Relaxed structures from a DFT study of one Kr atom in fluorosilicate glass (SiOF) with 7% F (modelled as Si36F8O68)

They can include metastable forms, forms that only their symmetry keeps from distorting, and reference structures, such as a clean host or a free molecule. Many lattices were held, and may come from another functional. Learned potentials proposed many of the starting structures, and made any amorphous part.

A cell of the film with one added Kr (8 F, 1 Kr, 68 O and 36 Si atoms), relaxed in r2SCAN+rVV10:
113
Lattice="11.5914 -0.0916 -0.1831 -0.0939 12.4355 0.1593 -0.1826 0.161 11.8605" pbc="T T T"
O 5.036 0.046 -0.038
O 2.033 8.613 0.236
O 10.675 0.772 0.326
F 5.924 7.191 0.261
Si 0.831 7.521 0.256
Si 8.91 4.257 0.394
O 1.449 6.046 0.477
O 8.908 11.139 0.57
Si 10.448 11.6 0.596
Si 2.853 5.32 0.742
Si 7.445 10.524 0.744
O 7.792 3.284 1.034
O 7.551 8.976 1.208
Si 6.234 3.018 1.296
O 2.583 3.821 1.271
O 11.425 7.794 1.285
Si 5.521 0.071 1.511
O 9.514 5.175 1.572
Si 6.589 7.737 1.588
O 6.569 11.366 1.831
O 6.111 1.528 1.865
F 3.625 6.138 1.861
O 11.105 11.191 2.004
O 7.399 6.536 2.288
F 5.704 4.032 2.387
F 0.873 2.284 2.467
O 5.431 8.212 2.605
Si 2.157 3.184 2.686
O 4.179 12.267 2.67
Si 8.801 5.943 2.814
Si 11.236 7.699 2.89
O 3.363 2.263 3.214
O 9.763 7.152 3.245
Si 10.74 10.661 3.478
O 11.282 9.147 3.575
Si 3.685 0.763 3.708
O 1.801 4.358 3.711
O 0.773 6.808 3.694
O 9.145 10.847 3.753
O 8.603 4.972 4.092
O 2.319 0.122 4.233
Si 5.255 7.904 4.175
F 5.263 6.346 4.44
Si 0.967 5.449 4.545
O 3.858 8.485 4.706
O 11.13 4.737 4.753
O -0.108 11.574 4.831
O 6.809 11.726 4.767
O 4.781 0.799 4.896
O 6.501 8.568 4.963
Si 8.357 11.357 5.082
Si 9.624 4.424 5.237
O 9.443 2.829 5.364
Si 1.385 11.654 5.416
O 9.214 0.199 5.526
O 2.013 10.172 5.499
Si 5.522 12.012 5.706
O 1.807 5.779 5.881
Si 3.453 9.55 5.85
O 4.565 10.722 5.851
Kr 6.093 3.756 5.983
O 8.323 10.118 6.136
Si 9.605 1.54 6.321
Si 7.425 8.787 6.262
O 8.362 7.506 6.437
O 9.367 5.131 6.674
O 11.126 1.498 6.87
O 1.397 12.302 6.889
O 6.038 12.4 7.183
O 2.955 3.796 7.256
Si 2.177 5.205 7.332
O 3.37 8.819 7.279
O 8.583 1.67 7.549
Si 8.928 6.445 7.505
F 6.491 8.946 7.534
Si 0.711 0.783 7.811
O 4.318 1.603 7.881
F 0.827 4.948 8.14
O 3.046 6.319 8.112
O 10.16 7.116 8.288
O 1.041 7.991 8.287
Si 5.464 0.578 8.355
Si 3.155 2.611 8.353
Si 2.658 7.875 8.367
O 1.779 1.787 8.479
O 7.763 6.117 8.575
Si 8.037 2.02 9.002
Si 11.27 8.04 8.97
O 10.858 9.617 9.007
O -0.047 12.269 9.097
O 6.606 1.311 9.23
O 7.876 3.602 9.161
O 4.733 11.849 9.444
O 3.602 3.293 9.746
Si 7.323 5.024 9.666
O 5.712 4.974 9.788
O 3.135 8.319 9.839
Si 0.063 10.911 9.949
O 9.077 1.503 10.121
O 1.624 10.483 10.093
F -0.01 2.357 10.419
Si 4.53 4.266 10.637
O -0.118 7.673 10.697
Si 2.632 9.468 10.863
Si 4.972 11.387 10.968
Si 10.257 2.057 11.071
O 8.036 5.327 11.1
O 6.469 10.796 11.186
O 11.041 11.046 11.239
O 3.58 5.402 11.283
O 3.91 10.258 11.405
O 9.917 3.505 11.676
O 5.204 3.376 11.809

A cell of the film with one added Kr (8 F, 1 Kr, 68 O and 36 Si atoms), relaxed in r2SCAN+rVV10:
113
Lattice="11.5914 -0.0916 -0.1831 -0.0939 12.4355 0.1593 -0.1826 0.161 11.8605" pbc="T T T"
O 5.196 0.057 -0.071
Kr 2.233 0.765 -0.018
O 5.381 3.177 -0.042
O 2.026 8.66 0.242
O 10.633 0.739 0.294
F 5.883 7.159 0.294
Si 0.835 7.555 0.263
Si 8.916 4.279 0.415
O 1.463 6.083 0.456
O 8.938 11.043 0.534
Si 10.458 11.562 0.565
Si 2.84 5.317 0.742
Si 7.466 10.461 0.731
O 7.769 3.365 1.079
O 7.54 8.921 1.224
Si 6.226 3.02 1.315
O 2.511 3.843 1.301
O 11.434 7.802 1.302
Si 5.611 0.064 1.497
O 9.54 5.201 1.579
Si 6.566 7.696 1.615
O 6.634 11.338 1.824
O 6.186 1.521 1.876
F 3.631 6.129 1.852
O 11.123 11.175 1.978
O 7.385 6.493 2.299
F 5.629 4.003 2.399
F 0.818 2.327 2.559
O 5.424 8.172 2.648
O 4.241 12.265 2.624
Si 2.134 3.194 2.724
Si 8.803 5.944 2.825
Si 11.23 7.699 2.905
O 3.345 2.238 3.175
O 9.746 7.171 3.254
Si 10.756 10.666 3.462
O 11.29 9.15 3.584
Si 3.709 0.744 3.656
O 0.746 6.788 3.714
O 9.162 10.862 3.737
O 1.838 4.359 3.781
O 8.607 4.972 4.102
O 2.36 0.055 4.165
Si 5.253 7.877 4.223
F 5.278 6.324 4.513
Si 0.958 5.442 4.584
O 3.851 8.459 4.748
O 6.814 11.72 4.74
O 11.128 4.699 4.778
O -0.089 11.589 4.807
O 4.793 0.803 4.857
O 6.493 8.565 4.998
Si 8.363 11.363 5.063
Si 9.612 4.422 5.257
O 9.379 2.837 5.405
Si 1.405 11.659 5.391
O 9.204 0.208 5.518
O 2.006 10.168 5.535
Si 5.525 12.014 5.674
O 4.562 10.727 5.823
O 1.77 5.809 5.927
Si 3.454 9.553 5.87
O 8.333 10.131 6.121
Si 9.587 1.537 6.335
Si 7.437 8.803 6.278
O 8.386 7.533 6.454
O 9.355 5.144 6.685
O 11.12 1.512 6.843
O 1.428 12.371 6.836
O 2.99 3.824 7.243
O 6.036 12.403 7.154
O 3.393 8.855 7.316
Si 2.204 5.228 7.359
Si 8.936 6.462 7.519
O 8.601 1.619 7.599
F 6.521 8.978 7.561
Si 0.717 0.81 7.777
O 4.257 1.558 7.814
O 3.095 6.341 8.117
F 0.889 4.954 8.217
Si 5.429 0.575 8.312
Si 3.155 2.617 8.321
O 10.187 7.103 8.296
O 1.073 7.979 8.318
Si 2.692 7.89 8.396
O 1.753 1.837 8.462
O 7.762 6.153 8.588
Si 7.976 2.039 9.002
Si 11.287 8.044 8.972
O 10.872 9.621 8.962
O -0.023 12.266 9.047
O 7.877 3.633 9.1
O 6.516 1.391 9.176
O 4.762 11.832 9.426
O 3.65 3.262 9.716
Si 7.336 5.04 9.666
O 5.729 4.975 9.825
O 3.168 8.329 9.872
Si 0.08 10.911 9.905
O 1.639 10.477 10.05
F 11.374 2.254 10.091
O 8.891 1.507 10.217
Si 4.542 4.236 10.642
O -0.129 7.716 10.712
Si 2.643 9.495 10.868
Si 5.02 11.376 10.95
Si 10.151 2.038 11.069
O 8.075 5.328 11.088
O 6.486 10.711 11.171
O 11.061 11.039 11.197
O 3.563 5.349 11.285
O 3.9 10.316 11.418
O 9.899 3.479 11.726

A cell of the film with one added Kr (8 F, 1 Kr, 68 O and 36 Si atoms), relaxed in r2SCAN+rVV10:
113
Lattice="11.5914 -0.0916 -0.1831 -0.0939 12.4355 0.1593 -0.1826 0.161 11.8605" pbc="T T T"
O 4.901 0.065 0.06
O 10.746 0.745 0.217
Si 0.806 7.469 0.221
O 2.027 8.539 0.242
F 5.962 7.29 0.265
Si 8.896 4.222 0.365
O 1.402 5.98 0.43
O 8.855 11.228 0.612
Si 10.422 11.591 0.555
Si 2.833 5.316 0.737
Si 7.394 10.623 0.845
O 7.78 3.238 0.996
Si 6.204 3.064 1.24
O 11.391 7.74 1.246
O 2.63 3.809 1.278
O 7.487 9.091 1.366
O 9.476 5.155 1.542
Si 5.443 0.142 1.588
Si 6.573 7.787 1.636
O 5.988 1.625 1.897
F 3.539 6.18 1.862
O 6.542 11.496 1.919
O 11.093 11.197 1.961
F 5.695 4.172 2.249
O 7.409 6.579 2.292
F 0.931 2.265 2.476
O 5.365 8.149 2.638
Si 2.193 3.196 2.702
Si 8.79 5.926 2.796
O 4.143 12.304 2.787
Si 11.231 7.683 2.858
O 9.778 7.109 3.244
O 3.398 2.319 3.3
Si 10.74 10.662 3.434
O 11.265 9.143 3.515
O 1.804 4.388 3.688
O 0.788 6.83 3.679
O 9.15 10.857 3.741
Si 3.699 0.827 3.826
O 8.591 4.931 4.061
Si 5.243 7.841 4.212
O 2.33 0.231 4.394
Si 0.97 5.469 4.529
F 5.283 6.288 4.503
O 11.13 4.747 4.708
O 3.853 8.412 4.771
O -0.081 11.571 4.769
O 6.846 11.757 4.823
O 6.51 8.536 4.941
O 4.827 0.842 4.986
Si 8.388 11.341 5.094
Si 9.634 4.389 5.188
O 9.494 2.787 5.311
Si 1.372 11.647 5.439
O 2.033 10.177 5.452
O 9.283 0.15 5.56
Si 5.541 12.008 5.744
Si 3.463 9.553 5.843
O 4.579 10.715 5.776
O 1.799 5.787 5.873
O 8.345 10.075 6.115
Si 7.441 8.748 6.235
Si 9.614 1.529 6.316
O 8.376 7.465 6.407
O 9.373 5.075 6.634
O 11.105 1.503 6.949
O 1.289 12.191 6.949
O 3.014 3.806 7.201
Si 2.237 5.219 7.308
O 3.385 8.897 7.309
O 6.002 12.299 7.261
O 8.51 1.701 7.47
Si 8.961 6.399 7.46
F 6.495 8.905 7.5
Si 0.703 0.767 7.852
O 4.415 1.661 7.924
O 3.127 6.345 8.054
F 0.924 4.951 8.171
O 10.215 7.075 8.208
Si 3.192 2.634 8.319
O 1.087 7.95 8.255
Si 5.47 0.547 8.418
O 1.837 1.767 8.409
Si 2.703 7.887 8.357
O 7.803 6.053 8.53
Si 11.303 8.018 8.908
O 10.925 9.608 8.902
Si 8.043 1.988 8.968
O 7.777 3.549 9.152
O -0.023 12.302 9.198
O 6.676 1.19 9.28
O 4.654 11.892 9.533
Si 7.303 5.003 9.634
O 3.556 3.365 9.713
O 5.69 5.036 9.748
O 3.148 8.316 9.844
Si 0.052 10.88 9.95
O 9.187 1.522 9.999
O 1.608 10.461 10.148
Kr 8.212 8.659 10.24
F 0.07 2.447 10.399
Si 4.516 4.31 10.598
O -0.114 7.67 10.646
Si 2.622 9.434 10.891
Si 10.322 2.068 11.003
O 8.023 5.288 11.067
Si 4.886 11.424 11.059
O 10.929 10.932 11.207
O 3.592 5.435 11.298
O 6.394 10.885 11.3
O 3.873 10.242 11.465
O 5.218 3.379 11.721
O 9.915 3.479 11.656

A cell of the film with one added Kr (8 F, 1 Kr, 68 O and 36 Si atoms), relaxed in r2SCAN+rVV10:
113
Lattice="11.5914 -0.0916 -0.1831 -0.0939 12.4355 0.1593 -0.1826 0.161 11.8605" pbc="T T T"
O 10.108 3.268 -0.105
O 4.972 0.009 0.014
O 10.885 0.687 0.121
Si 0.81 7.509 0.239
O 2.046 8.563 0.229
F 5.972 7.235 0.252
Si 8.916 4.242 0.367
O 1.392 6.019 0.47
O 8.916 11.211 0.537
Si 10.491 11.555 0.542
Si 2.815 5.331 0.744
Si 7.462 10.574 0.748
O 7.674 3.333 0.838
Si 6.154 3.038 1.229
O 7.575 9.026 1.227
O 2.584 3.828 1.278
O 11.399 7.791 1.262
Si 5.512 0.083 1.542
O 9.469 5.099 1.612
Si 6.617 7.774 1.591
O 6.077 1.563 1.844
O 6.601 11.418 1.846
F 3.566 6.171 1.862
O 11.082 11.188 1.991
F 5.687 4.08 2.323
O 7.411 6.562 2.292
F 0.933 2.212 2.439
O 5.443 8.227 2.601
Kr 9.329 1.521 2.706
Si 2.175 3.165 2.684
O 4.208 12.272 2.748
Si 8.782 5.915 2.835
Si 11.227 7.681 2.87
O 3.405 2.283 3.23
O 9.768 7.113 3.247
Si 10.749 10.649 3.471
O 11.284 9.131 3.555
O 1.758 4.315 3.711
O 0.765 6.78 3.654
Si 3.725 0.797 3.769
O 9.164 10.817 3.812
O 8.567 4.954 4.123
Si 5.269 7.914 4.172
O 2.357 0.19 4.333
F 5.29 6.358 4.449
Si 0.939 5.43 4.525
O 11.099 4.728 4.743
O 3.872 8.495 4.705
O -0.072 11.581 4.79
O 6.852 11.757 4.815
O 4.834 0.84 4.946
O 6.512 8.593 4.954
Si 8.389 11.349 5.139
Si 9.604 4.416 5.263
Si 1.39 11.67 5.441
O 9.43 2.828 5.455
O 2.035 10.194 5.499
O 9.267 0.166 5.615
Si 5.552 12.027 5.742
Si 3.472 9.565 5.847
O 4.585 10.737 5.842
O 1.78 5.785 5.852
O 8.315 10.115 6.192
Si 7.417 8.781 6.27
Si 9.592 1.532 6.402
O 8.361 7.502 6.419
O 9.361 5.132 6.692
O 1.323 12.269 6.933
O 11.099 1.512 6.987
O 2.953 3.779 7.161
O 6.038 12.37 7.241
Si 2.191 5.197 7.286
O 3.383 8.832 7.276
Si 8.92 6.454 7.501
F 6.468 8.901 7.535
O 8.519 1.648 7.586
Si 0.705 0.782 7.875
O 4.346 1.629 7.873
F 0.866 4.935 8.131
O 3.086 6.304 8.051
Si 3.167 2.637 8.301
O 10.158 7.119 8.275
O 1.062 7.942 8.263
Si 2.682 7.852 8.342
Si 5.444 0.574 8.391
O 1.813 1.785 8.474
O 7.742 6.13 8.558
Si 11.289 8.031 8.934
O 10.908 9.617 8.925
Si 7.988 2.021 9.04
O 7.82 3.607 9.16
O -0.009 12.287 9.206
O 6.568 1.303 9.293
O 4.68 11.865 9.482
O 3.593 3.403 9.653
Si 7.346 5.053 9.681
O 3.15 8.273 9.824
O 5.745 5.033 9.898
Si 0.093 10.864 9.953
O 1.655 10.44 10.088
O 9.032 1.51 10.153
F -0.096 2.504 10.245
Si 4.493 4.312 10.627
O -0.119 7.691 10.67
Si 2.654 9.414 10.858
Si 10.284 2.05 11.01
O 8.186 5.369 11.042
Si 4.946 11.378 10.997
O 6.463 10.834 11.202
O 11.04 10.861 11.246
O 3.541 5.443 11.282
O 3.93 10.2 11.409
O 5.044 3.334 11.791

A cell of the film with one added Kr (8 F, 1 Kr, 68 O and 36 Si atoms), relaxed in r2SCAN+rVV10:
113
Lattice="11.5914 -0.0916 -0.1831 -0.0939 12.4355 0.1593 -0.1826 0.161 11.8605" pbc="T T T"
O 4.982 -0.032 -0.037
O 10.725 0.763 0.147
F 5.954 7.234 0.321
Si 0.899 7.434 0.273
O 2.166 8.454 0.307
Si 8.873 4.246 0.391
O 1.456 5.937 0.528
O 8.955 11.157 0.631
Si 10.495 11.626 0.622
Si 2.925 5.307 0.714
Si 7.483 10.558 0.796
O 7.77 3.298 1.091
O 2.799 3.761 1.169
O 11.446 7.767 1.239
Si 6.194 3.05 1.25
O 7.57 9.015 1.289
Si 5.482 0.071 1.504
O 9.53 5.157 1.549
Si 6.625 7.757 1.654
O 6.011 1.561 1.8
F 3.682 6.146 1.824
O 6.584 11.423 1.846
O 11.117 11.415 2.09
F 0.852 2.374 2.182
F 5.607 4.056 2.321
O 7.448 6.545 2.32
Si 2.16 3.197 2.533
O 5.475 8.201 2.693
O 4.158 12.252 2.682
Si 8.851 5.925 2.812
Si 11.262 7.746 2.848
O 3.221 2.195 3.213
O 9.826 7.129 3.233
O 1.744 4.496 3.387
O 11.245 9.221 3.459
Si 10.72 10.738 3.493
Si 3.634 0.719 3.727
O 0.859 6.959 3.692
O 9.121 10.899 3.755
O 8.668 4.947 4.092
Si 5.28 7.902 4.261
Si 1.048 5.529 4.414
O 2.262 12.39 4.476
F 5.328 6.348 4.55
O 11.194 4.905 4.713
O 3.857 8.463 4.752
O 6.771 11.739 4.767
O 4.754 0.834 4.895
O -0.135 11.54 4.921
O 6.487 8.61 5.071
Si 8.327 11.412 5.079
Si 9.726 4.484 5.243
Kr 1.055 2.424 5.333
O 9.65 2.884 5.446
O 9.16 0.29 5.477
Si 1.354 11.569 5.524
O 1.957 10.077 5.633
O 2.022 5.694 5.692
Si 5.482 12.032 5.703
O 4.504 10.754 5.821
Si 3.452 9.533 5.893
O 8.333 10.193 6.156
Si 7.456 8.852 6.332
Si 9.54 1.565 6.378
O 8.415 7.584 6.486
O 9.422 5.197 6.665
O 1.294 12.221 7.001
O 10.904 1.302 7.2
O 3.096 3.786 7.225
Si 2.294 5.182 7.189
O 6.001 12.371 7.191
O 3.479 8.831 7.339
O 8.348 1.797 7.427
Si 8.986 6.493 7.522
F 6.57 9.02 7.636
O 4.283 1.533 7.933
F 0.882 4.935 7.891
Si 0.671 0.731 7.955
O 3.095 6.306 8.019
Si 3.161 2.609 8.345
O 10.227 7.143 8.307
O 1.113 7.998 8.264
Si 5.441 0.515 8.385
O 1.744 1.845 8.423
Si 2.726 7.847 8.364
O 7.831 6.134 8.591
Si 7.957 2.039 8.957
Si 11.363 8.037 8.98
O 10.961 9.614 9.078
O 7.788 3.607 9.195
O 6.575 1.265 9.262
O 0.129 12.263 9.37
O 4.749 11.756 9.462
O 3.594 3.32 9.728
O 5.685 5.067 9.699
Si 7.302 5.062 9.662
O 3.193 8.205 9.861
O 9.107 1.505 9.952
Si 0.175 10.843 10.108
O 1.722 10.376 10.232
F -0.034 2.497 10.308
Si 4.537 4.325 10.567
O 0.016 7.618 10.682
Si 10.246 2.077 10.942
Si 2.744 9.329 10.933
Si 5.013 11.312 10.989
O 7.973 5.332 11.122
O 3.603 5.471 11.221
O 6.542 10.82 11.217
O 4.044 10.106 11.441
O 11.123 10.91 11.396
O 9.832 3.473 11.617
O 5.273 3.442 11.707

A cell of the film with one added Kr (8 F, 1 Kr, 68 O and 36 Si atoms), relaxed in r2SCAN+rVV10:
113
Lattice="11.5914 -0.0916 -0.1831 -0.0939 12.4355 0.1593 -0.1826 0.161 11.8605" pbc="T T T"
O 5.003 0.03 -0.044
O 2.014 8.594 0.239
O 10.646 0.769 0.316
F 5.898 7.185 0.262
Si 0.81 7.504 0.255
Si 8.88 4.249 0.385
O 1.423 6.029 0.487
O 8.884 11.132 0.568
Si 10.423 11.598 0.596
Si 2.831 5.307 0.748
Si 7.42 10.519 0.741
O 7.766 3.271 1.025
O 7.525 8.97 1.206
Si 6.205 3.01 1.278
O 2.566 3.804 1.269
O 11.396 7.784 1.275
Si 5.491 0.063 1.504
O 9.485 5.164 1.565
Si 6.564 7.731 1.588
O 6.544 11.363 1.825
O 6.075 1.523 1.853
F 3.599 6.123 1.87
O 11.075 11.2 2.009
O 7.375 6.53 2.287
F 5.67 4.03 2.364
F 0.842 2.276 2.459
O 5.408 8.207 2.606
Si 2.128 3.172 2.682
O 4.151 12.258 2.665
Si 8.776 5.932 2.809
Si 11.211 7.692 2.881
O 3.326 2.248 3.221
O 9.741 7.139 3.24
Si 10.709 10.655 3.477
O 11.254 9.142 3.562
Si 3.653 0.746 3.705
O 1.771 4.351 3.701
O 0.752 6.806 3.685
O 9.114 10.837 3.754
O 8.58 4.961 4.087
O 2.289 0.094 4.224
Si 5.228 7.893 4.175
F 5.235 6.335 4.435
Si 0.945 5.447 4.537
O 3.829 8.474 4.702
O 11.107 4.742 4.751
O -0.139 11.557 4.839
O 6.778 11.716 4.764
O 4.746 0.784 4.896
O 6.471 8.555 4.969
Si 8.326 11.348 5.082
Si 9.603 4.417 5.232
O 9.433 2.82 5.354
Si 1.356 11.637 5.418
O 9.182 0.192 5.524
O 1.982 10.154 5.512
Si 5.491 11.999 5.704
O 1.793 5.775 5.868
Si 3.426 9.534 5.852
O 4.537 10.707 5.852
Kr 6.086 3.766 6.027
O 8.29 10.112 6.138
Si 9.576 1.534 6.316
Si 7.4 8.775 6.264
O 8.346 7.5 6.433
O 9.341 5.119 6.67
O 11.093 1.481 6.878
O 1.373 12.298 6.885
O 2.926 3.78 7.24
O 6.009 12.39 7.18
Si 2.15 5.191 7.319
O 3.353 8.796 7.277
O 8.545 1.678 7.535
Si 8.907 6.435 7.501
F 6.471 8.925 7.541
Si 0.685 0.771 7.812
O 4.295 1.597 7.886
F 0.792 4.934 8.113
O 3.015 6.298 8.114
Si 3.128 2.604 8.347
O 10.139 7.102 8.287
O 1.016 7.984 8.278
Si 5.437 0.566 8.354
Si 2.632 7.857 8.365
O 1.753 1.778 8.476
O 7.74 6.108 8.569
Si 8.007 2.014 8.995
Si 11.249 8.027 8.968
O 10.835 9.603 9.015
O -0.064 12.253 9.099
O 6.584 1.291 9.23
O 7.833 3.593 9.165
O 4.705 11.835 9.439
O 3.568 3.301 9.734
Si 7.29 5.021 9.662
O 5.679 4.984 9.778
O 3.107 8.299 9.838
Si 0.042 10.897 9.955
O 9.061 1.497 10.101
O 1.602 10.466 10.098
F -0.029 2.353 10.415
Si 4.501 4.267 10.626
O -0.129 7.652 10.691
Si 2.611 9.448 10.864
Si 4.947 11.372 10.963
Si 10.233 2.053 11.059
O 8.003 5.324 11.097
O 6.447 10.791 11.181
O 11.022 11.039 11.244
O 3.556 5.398 11.288
O 3.893 10.236 11.401
O 9.888 3.501 11.661
O 5.184 3.366 11.786

A cell of the film with one added Kr (8 F, 1 Kr, 68 O and 36 Si atoms), relaxed in r2SCAN+rVV10:
113
Lattice="11.8931 -0.1358 -0.2051 -0.1372 11.8298 0.1637 -0.206 0.1629 12.0272" pbc="T T T"
F 10.072 0.511 -0.066
O 5.883 3.299 0.032
O 11.097 3.773 0.189
Si 0.647 3.233 0.667
O 0.48 1.631 0.807
O 7.138 7.957 0.803
F 3.162 11.778 0.809
O 6.101 5.587 1.319
O 2.333 7.04 1.321
Si 5.57 4.061 1.42
O 3.979 4.022 1.753
O 1.294 3.89 1.974
Si 6.585 6.985 1.959
Kr 8.758 10.39 2.201
Si 3.357 11.44 2.335
O 4.273 10.116 2.447
O 6.386 3.308 2.591
O 5.304 7.687 2.636
F 9.863 2.097 2.818
Si 2.693 4.087 2.75
O 4.199 0.881 2.883
Si 2.091 6.972 2.915
O 1.924 11.161 2.993
O 11.636 0.303 3.1
O 7.739 6.745 3.073
O 0.516 7.157 3.221
Si 4.401 8.789 3.37
O 2.634 5.543 3.454
O 2.936 8.157 3.638
O -0.157 9.681 3.593
O 2.758 2.898 3.844
Si 10.579 1.202 3.905
Si 0.594 11.069 3.886
O 10.031 7.643 4.01
Si 11.585 8.046 3.958
Si 3.839 1.752 4.211
Si 6.535 2.984 4.152
O 7.597 1.812 4.375
Si 8.497 7.335 4.38
O 9.546 0.23 4.7
O 5.137 2.5 4.778
O 5.093 9.183 4.777
O 7 4.303 4.943
O 7.723 8.657 4.873
O 6.887 11.106 4.94
O 11.308 2.164 4.951
Si 8.016 0.488 5.165
O 3.309 0.751 5.337
Si 6.528 9.599 5.372
O 0.942 11.233 5.467
O 8.465 6.305 5.631
O 0.405 8.152 5.605
F 9.462 3.931 5.712
Si 8.144 4.771 5.967
Si 2.045 0.321 6.238
O 0.574 4.178 6.519
Si 0.077 2.64 6.576
O 7.919 0.699 6.759
O 1.335 1.653 6.787
F 6.41 9.506 6.948
Si 0.239 8.12 7.195
O 10.734 8.732 7.358
O 7.715 4.462 7.48
O 2.691 5.458 7.49
O 10.964 2.301 7.613
Si 1.086 5.199 7.648
O 0.249 6.573 7.632
O 2.459 11.307 7.638
F 11.296 11.212 7.792
O 1.454 8.87 7.947
Si 8.228 0.064 8.203
O 5.193 4.736 8.15
O 8.874 10.469 8.197
Si 10.4 9.985 8.308
Si 3.866 5.525 8.61
Si 2.282 10.082 8.645
Si 6.694 4.559 8.723
F 9.374 6.779 8.676
O 4.269 7.053 8.874
O 9.14 1.09 9.039
Si 10.427 2.06 9.099
O 0.852 4.515 9.104
O 3.748 9.569 9.05
O 6.728 11.683 9.198
O 7.136 5.849 9.614
O 6.764 3.238 9.652
O 9.982 3.463 9.772
O 10.845 9.682 9.828
Si 4.213 8.287 9.903
O 3.289 4.882 9.995
Si 8.52 6.604 9.995
O 1.489 10.531 9.981
O 11.501 1.318 10.079
Si 1.729 4.802 10.433
O 5.655 8.508 10.54
O 8.229 8.069 10.585
Si 6.402 11.64 10.78
Si 0.286 10.043 10.938
F 4.851 11.39 10.948
O 9.368 5.7 11.027
O 1.249 6.21 11.075
O 3.166 8.009 11.102
Si 6.908 2.82 11.221
Si 9.64 4.114 11.22
O 6.886 1.208 11.334
Si 6.998 8.781 11.365
O 7.194 10.388 11.445
O 1.478 3.622 11.475
Si 11.408 0.703 11.58
O 0.674 8.685 11.711
O 8.304 3.406 11.805
Si 1.803 7.534 11.811
O -0.03 11.182 12.037

A cell of the film with one added Kr (8 F, 1 Kr, 68 O and 36 Si atoms), relaxed in r2SCAN+rVV10:
113
Lattice="11.8931 -0.1358 -0.2051 -0.1372 11.8298 0.1637 -0.206 0.1629 12.0272" pbc="T T T"
F 10.117 0.415 0.04
O 5.882 3.317 0.006
O 11.071 3.767 0.229
F 3.381 0.007 0.641
Si 0.636 3.247 0.678
O 7.171 7.985 0.776
O 0.49 1.648 0.871
O 6.1 5.607 1.298
O 2.317 7.082 1.319
Si 5.589 4.072 1.404
O 4.003 4.018 1.76
O 1.308 3.959 1.942
Si 6.589 7.013 1.925
Kr 7.687 11.112 2.212
Si 3.369 11.494 2.336
O 4.258 10.157 2.485
O 6.428 3.309 2.555
O 5.309 7.734 2.589
Si 2.701 4.111 2.736
O 4.217 0.918 2.907
F 9.797 2.11 2.897
Si 2.104 6.991 2.915
O 1.899 11.253 2.929
O 7.733 6.76 3.045
O 11.56 0.288 3.091
O 0.534 7.153 3.254
O 2.671 5.566 3.441
Si 4.412 8.811 3.37
O -0.129 9.69 3.53
O 2.948 8.175 3.638
O 2.706 2.909 3.82
Si 0.584 11.096 3.838
Si 10.514 1.159 3.937
Si 11.587 8.074 3.938
O 10.035 7.661 3.961
Si 6.54 2.985 4.123
Si 3.828 1.809 4.213
Si 8.502 7.362 4.339
O 7.483 1.72 4.376
O 9.469 0.165 4.69
O 5.097 2.636 4.741
O 7.754 8.716 4.792
O 5.11 9.16 4.785
O 7.106 4.274 4.89
O 11.245 2.077 5.021
Si 7.983 0.483 5.255
O 6.826 11.076 5.307
O 3.328 0.812 5.357
O 0.968 11.258 5.409
Si 6.529 9.509 5.459
O 8.445 6.349 5.606
O 0.358 8.239 5.607
F 9.544 4.022 5.765
Si 8.18 4.802 5.953
Si 2.058 0.318 6.217
O 0.556 4.126 6.525
Si 0.055 2.59 6.617
O 8.042 0.88 6.818
O 1.323 1.615 6.814
F 6.418 9.123 6.989
Si 0.212 8.12 7.194
O 7.696 4.486 7.448
O 10.712 8.712 7.418
O 2.672 5.433 7.475
Si 1.064 5.18 7.623
O 0.229 6.553 7.551
O 2.475 11.255 7.582
O 10.969 2.266 7.677
F 11.316 11.2 7.737
O 1.438 8.838 7.96
O 5.175 4.707 8.144
Si 8.26 0.13 8.225
O 8.879 10.526 8.164
Si 10.398 10.014 8.308
Si 3.846 5.497 8.598
Si 2.286 10.058 8.619
Si 6.684 4.556 8.7
F 9.41 6.687 8.694
O 4.256 7.021 8.867
O 3.751 9.539 9.024
O 0.816 4.541 9.097
O 6.717 11.718 9.139
O 9.154 1.083 9.16
Si 10.438 2.063 9.169
O 6.782 3.235 9.628
O 7.122 5.843 9.596
O 9.994 3.485 9.8
O 10.837 9.782 9.843
Si 4.213 8.262 9.887
O 1.504 10.545 9.949
O 3.261 4.855 9.98
Si 8.514 6.573 9.992
O 11.504 1.334 10.161
Si 1.702 4.799 10.425
O 8.238 8.058 10.537
O 5.656 8.48 10.525
Si 6.389 11.631 10.721
Si 0.309 10.074 10.925
F 4.847 11.338 10.891
O 9.313 5.686 11.076
O 1.245 6.202 11.089
O 3.167 7.999 11.091
Si 6.894 2.809 11.198
O 6.835 1.197 11.296
Si 9.62 4.104 11.253
Si 7.013 8.776 11.319
O 7.22 10.384 11.348
O 1.431 3.609 11.452
Si 11.438 0.691 11.652
O 0.669 8.686 11.657
O 8.297 3.353 11.808
Si 1.798 7.54 11.8
O 0.063 11.193 12.061
